Relaxed structures from a DFT study of GeCl4 adsorbed on bare Si(100), with buckled dimers (p(2×2))

They can include metastable forms and reference structures, such as a clean host or a free molecule. Learned potentials proposed many of the starting structures, and made any amorphous part.

A slab (Cl4GeH16Si56), relaxed in r2SCAN+rVV10 with the first 32 atoms held:
77
Lattice="10.8715 0 0 0 10.8715 0 0 0 30" pbc="T T F"
H 0.814 0.797 5.007
H 6.227 0.815 5
H 1.92 1.904 5.007
H 7.338 1.927 5
H 3.515 3.532 5.007
H 8.969 3.509 5
H 4.622 4.638 5.007
H 10.08 4.62 5
H 6.25 6.233 5.007
H 0.791 6.251 5
H 7.356 7.339 5.007
H 1.903 7.362 5
H 3.533 8.945 5
H 8.951 8.968 5.007
H 4.644 10.056 5
H 10.057 10.074 5.007
Si 0 0 5.929
Si 5.436 0 5.929
Si 2.718 2.718 5.929
Si 8.154 2.718 5.929
Si 0 5.436 5.929
Si 5.436 5.436 5.929
Si 2.718 8.154 5.929
Si 8.154 8.154 5.929
Si 4.077 1.359 7.287
Si 9.513 1.359 7.287
Si 1.359 4.077 7.287
Si 6.795 4.077 7.287
Si 4.077 6.795 7.287
Si 9.513 6.795 7.287
Si 1.359 9.513 7.287
Si 6.795 9.513 7.287
Si 8.143 0.009 8.643
Si 5.484 2.669 8.64
Si 10.825 2.766 8.643
Si 2.709 5.444 8.645
Si 8.164 5.428 8.645
Si 0.047 8.107 8.642
Si 5.389 8.201 8.644
Si 2.727 10.862 8.645
Si 1.334 1.381 9.9
Si 4.102 4.051 9.898
Si 6.774 6.819 9.903
Si 9.532 9.488 9.898
Si 6.816 1.336 10.101
Si 9.49 4.101 10.101
Si 1.383 6.775 10.099
Si 4.054 9.536 10.102
Si 10.864 0 11.222
Si 2.721 2.712 11.223
Si 5.438 5.434 11.223
Si 8.155 8.154 11.232
Si 5.432 0.003 11.512
Si 8.15 2.72 11.506
Si 0.004 5.438 11.506
Si 2.716 8.156 11.51
Si 1.366 3.923 12.746
Si 4.23 6.79 12.748
Si 9.663 1.368 12.757
Si 4.08 1.517 12.771
Si 6.636 4.07 12.761
Si 9.523 6.946 12.764
Si 6.789 9.363 12.764
Si 1.203 9.519 12.754
Si 2.016 0.707 13.489
Si 3.414 4.743 13.512
Si 7.464 6.124 13.479
Si 8.846 10.183 13.49
Si 0.446 2.282 14.214
Si 4.995 3.162 14.246
Si 5.893 7.687 14.203
Si 10.421 8.615 14.213
Cl 1.862 5.93 15.91
Cl 2.952 9.251 16.073
Ge 2.537 7.501 17.196
Cl 4.29 6.854 18.176
Cl 1.008 7.908 18.592

A slab (Cl4GeH16Si56), relaxed in r2SCAN+rVV10 with the first 32 atoms held:
77
Lattice="10.8715 0 0 0 10.8715 0 0 0 30" pbc="T T F"
H 0.814 0.797 5.007
H 6.227 0.815 5
H 1.92 1.904 5.007
H 7.338 1.927 5
H 3.515 3.532 5.007
H 8.969 3.509 5
H 4.622 4.638 5.007
H 10.08 4.62 5
H 6.25 6.233 5.007
H 0.791 6.251 5
H 7.356 7.339 5.007
H 1.903 7.362 5
H 3.533 8.945 5
H 8.951 8.968 5.007
H 4.644 10.056 5
H 10.057 10.074 5.007
Si 0 0 5.929
Si 5.436 0 5.929
Si 2.718 2.718 5.929
Si 8.154 2.718 5.929
Si 0 5.436 5.929
Si 5.436 5.436 5.929
Si 2.718 8.154 5.929
Si 8.154 8.154 5.929
Si 4.077 1.359 7.287
Si 9.513 1.359 7.287
Si 1.359 4.077 7.287
Si 6.795 4.077 7.287
Si 4.077 6.795 7.287
Si 9.513 6.795 7.287
Si 1.359 9.513 7.287
Si 6.795 9.513 7.287
Si 8.146 0.01 8.644
Si 5.484 2.671 8.643
Si 10.826 2.765 8.642
Si 2.709 5.444 8.644
Si 8.163 5.427 8.644
Si 0.047 8.107 8.645
Si 5.388 8.202 8.64
Si 2.728 10.861 8.644
Si 1.337 1.381 9.898
Si 4.099 4.053 9.901
Si 6.769 6.82 9.897
Si 9.536 9.492 9.903
Si 6.82 1.337 10.101
Si 9.494 4.101 10.098
Si 1.384 6.772 10.102
Si 4.055 9.535 10.1
Si 0.002 0.003 11.23
Si 2.719 2.712 11.226
Si 5.433 5.438 11.222
Si 8.152 8.156 11.223
Si 8.158 2.723 11.505
Si 0.004 5.434 11.509
Si 2.724 8.149 11.509
Si 5.44 10.868 11.507
Si 6.647 4.088 12.745
Si 9.511 6.95 12.746
Si 9.666 1.368 12.761
Si 4.092 1.512 12.761
Si 1.364 3.921 12.758
Si 4.237 6.797 12.767
Si 6.785 9.351 12.762
Si 1.216 9.513 12.758
Si 2.036 0.697 13.491
Si 3.424 4.734 13.489
Si 7.469 6.135 13.518
Si 8.841 10.18 13.476
Si 0.461 2.265 14.215
Si 5.004 3.17 14.213
Si 5.878 7.711 14.249
Si 10.409 8.616 14.194
Cl 8.704 4.625 15.877
Cl 1.146 5.724 16.121
Ge 10.216 5.388 17.185
Cl 9.522 7.195 18.02
Cl 10.559 3.955 18.695

A slab (Cl4GeH16Si56), relaxed in r2SCAN+rVV10 with the first 32 atoms held:
77
Lattice="10.8715 0 0 0 10.8715 0 0 0 30" pbc="T T F"
H 0.814 0.797 5.007
H 6.227 0.815 5
H 1.92 1.904 5.007
H 7.338 1.927 5
H 3.515 3.532 5.007
H 8.969 3.509 5
H 4.622 4.638 5.007
H 10.08 4.62 5
H 6.25 6.233 5.007
H 0.791 6.251 5
H 7.356 7.339 5.007
H 1.903 7.362 5
H 3.533 8.945 5
H 8.951 8.968 5.007
H 4.644 10.056 5
H 10.057 10.074 5.007
Si 0 0 5.929
Si 5.436 0 5.929
Si 2.718 2.718 5.929
Si 8.154 2.718 5.929
Si 0 5.436 5.929
Si 5.436 5.436 5.929
Si 2.718 8.154 5.929
Si 8.154 8.154 5.929
Si 4.077 1.359 7.287
Si 9.513 1.359 7.287
Si 1.359 4.077 7.287
Si 6.795 4.077 7.287
Si 4.077 6.795 7.287
Si 9.513 6.795 7.287
Si 1.359 9.513 7.287
Si 6.795 9.513 7.287
Si 8.145 0.009 8.646
Si 5.484 2.671 8.641
Si 10.824 2.766 8.643
Si 2.709 5.445 8.645
Si 8.162 5.426 8.644
Si 0.047 8.107 8.641
Si 5.388 8.202 8.642
Si 2.726 10.864 8.645
Si 1.333 1.382 9.901
Si 4.102 4.052 9.899
Si 6.77 6.817 9.898
Si 9.538 9.488 9.9
Si 6.818 1.338 10.101
Si 9.489 4.1 10.101
Si 1.38 6.774 10.099
Si 4.054 9.537 10.1
Si 10.869 0.001 11.23
Si 2.719 2.717 11.224
Si 5.435 5.436 11.226
Si 8.154 8.151 11.222
Si 5.438 0 11.507
Si 8.155 2.718 11.512
Si 10.868 5.44 11.506
Si 2.713 8.159 11.506
Si 1.357 3.931 12.749
Si 9.664 1.361 12.766
Si 4.079 1.508 12.758
Si 6.644 4.078 12.761
Si 4.226 6.804 12.753
Si 9.512 6.95 12.763
Si 6.801 9.361 12.751
Si 1.203 9.511 12.766
Si 2.024 0.695 13.494
Si 3.41 4.749 13.481
Si 7.456 6.134 13.499
Si 8.85 10.178 13.508
Si 0.458 2.275 14.205
Si 4.976 3.176 14.199
Si 5.881 7.712 14.206
Si 10.423 8.599 14.229
Cl 8.259 2.611 16.18
Cl 6.06 10.806 16.157
Ge 6.883 1.492 17.351
Cl 5.363 2.73 18.138
Cl 7.948 0.603 18.95

A slab (Cl4GeH16Si56), relaxed in r2SCAN+rVV10 with the first 32 atoms held:
77
Lattice="10.8715 0 0 0 10.8715 0 0 0 30" pbc="T T F"
H 0.814 0.797 5.007
H 6.227 0.815 5
H 1.92 1.904 5.007
H 7.338 1.927 5
H 3.515 3.532 5.007
H 8.969 3.509 5
H 4.622 4.638 5.007
H 10.08 4.62 5
H 6.25 6.233 5.007
H 0.791 6.251 5
H 7.356 7.339 5.007
H 1.903 7.362 5
H 3.533 8.945 5
H 8.951 8.968 5.007
H 4.644 10.056 5
H 10.057 10.074 5.007
Si 0 0 5.929
Si 5.436 0 5.929
Si 2.718 2.718 5.929
Si 8.154 2.718 5.929
Si 0 5.436 5.929
Si 5.436 5.436 5.929
Si 2.718 8.154 5.929
Si 8.154 8.154 5.929
Si 4.077 1.359 7.287
Si 9.513 1.359 7.287
Si 1.359 4.077 7.287
Si 6.795 4.077 7.287
Si 4.077 6.795 7.287
Si 9.513 6.795 7.287
Si 1.359 9.513 7.287
Si 6.795 9.513 7.287
Si 8.144 0.01 8.645
Si 5.482 2.672 8.642
Si 10.825 2.764 8.643
Si 2.708 5.446 8.645
Si 8.164 5.425 8.644
Si 0.048 8.106 8.64
Si 5.39 8.2 8.643
Si 2.729 10.862 8.645
Si 1.338 1.382 9.901
Si 4.1 4.054 9.901
Si 6.772 6.816 9.901
Si 9.538 9.488 9.897
Si 6.815 1.339 10.1
Si 9.491 4.1 10.101
Si 1.381 6.774 10.1
Si 4.055 9.534 10.101
Si 0.001 0.001 11.221
Si 2.718 2.72 11.228
Si 5.434 5.437 11.228
Si 8.153 8.153 11.221
Si 5.435 0.002 11.508
Si 8.152 2.719 11.507
Si 10.869 5.441 11.509
Si 2.714 8.157 11.509
Si 9.666 1.351 12.742
Si 6.804 9.36 12.742
Si 4.074 1.508 12.761
Si 1.355 3.928 12.761
Si 6.646 4.08 12.762
Si 4.226 6.8 12.761
Si 9.514 6.955 12.763
Si 1.2 9.511 12.762
Si 2.01 0.699 13.49
Si 3.414 4.74 13.496
Si 7.456 6.145 13.49
Si 8.829 10.197 13.564
Si 0.435 2.271 14.208
Si 4.988 3.166 14.213
Si 5.884 7.719 14.208
Si 10.437 8.589 14.241
Cl 7.814 0.342 15.968
Cl 8.382 8.182 17.558
Ge 8.788 10.246 17.633
Cl 10.851 10.656 17.553
Cl 7.953 0.211 19.383

A slab (Cl4GeH16Si56), relaxed in r2SCAN+rVV10 with the first 32 atoms held:
77
Lattice="10.8715 0 0 0 10.8715 0 0 0 30" pbc="T T F"
H 0.814 0.797 5.007
H 6.227 0.815 5
H 1.92 1.904 5.007
H 7.338 1.927 5
H 3.515 3.532 5.007
H 8.969 3.509 5
H 4.622 4.638 5.007
H 10.08 4.62 5
H 6.25 6.233 5.007
H 0.791 6.251 5
H 7.356 7.339 5.007
H 1.903 7.362 5
H 3.533 8.945 5
H 8.951 8.968 5.007
H 4.644 10.056 5
H 10.057 10.074 5.007
Si 0 0 5.929
Si 5.436 0 5.929
Si 2.718 2.718 5.929
Si 8.154 2.718 5.929
Si 0 5.436 5.929
Si 5.436 5.436 5.929
Si 2.718 8.154 5.929
Si 8.154 8.154 5.929
Si 4.077 1.359 7.287
Si 9.513 1.359 7.287
Si 1.359 4.077 7.287
Si 6.795 4.077 7.287
Si 4.077 6.795 7.287
Si 9.513 6.795 7.287
Si 1.359 9.513 7.287
Si 6.795 9.513 7.287
Si 8.116 0.024 8.644
Si 10.834 2.758 8.635
Si 8.174 5.422 8.642
Si 0.027 8.119 8.641
Si 5.413 8.191 8.638
Si 2.735 10.862 8.643
Si 5.465 2.687 8.652
Si 2.716 5.431 8.654
Si 1.353 1.389 9.899
Si 6.795 6.813 9.911
Si 9.501 9.505 9.894
Si 4.091 4.045 9.96
Si 6.789 1.355 10.109
Si 9.492 4.078 10.086
Si 1.369 6.771 10.07
Si 4.092 9.536 10.077
Si 10.835 0.033 11.168
Si 5.48 5.426 11.244
Si 8.161 8.157 11.246
Si 2.719 2.679 11.297
Si 2.741 8.15 11.428
Si 5.404 0.025 11.537
Si 8.145 2.717 11.505
Si 0.024 5.402 11.475
Si 1.294 9.608 12.579
Si 9.678 1.372 12.718
Si 4.16 6.742 12.713
Si 9.459 6.83 12.703
Si 1.323 3.898 12.784
Si 6.674 4.099 12.777
Si 6.852 9.447 12.751
Si 4.004 1.454 12.868
Si 3.395 4.675 13.495
Si 1.986 0.596 13.83
Si 10.455 8.637 13.828
Si 8.796 10.33 13.752
Si 7.675 5.903 13.926
Si 5.971 7.616 13.941
Si 4.999 3.162 14.189
Si 0.354 2.311 14.26
Cl 8.249 5.521 15.889
Cl 5.447 8.13 15.885
Cl 1.923 10.439 15.896
Cl 8.844 10.581 15.98
Ge 10.816 8.999 16.267
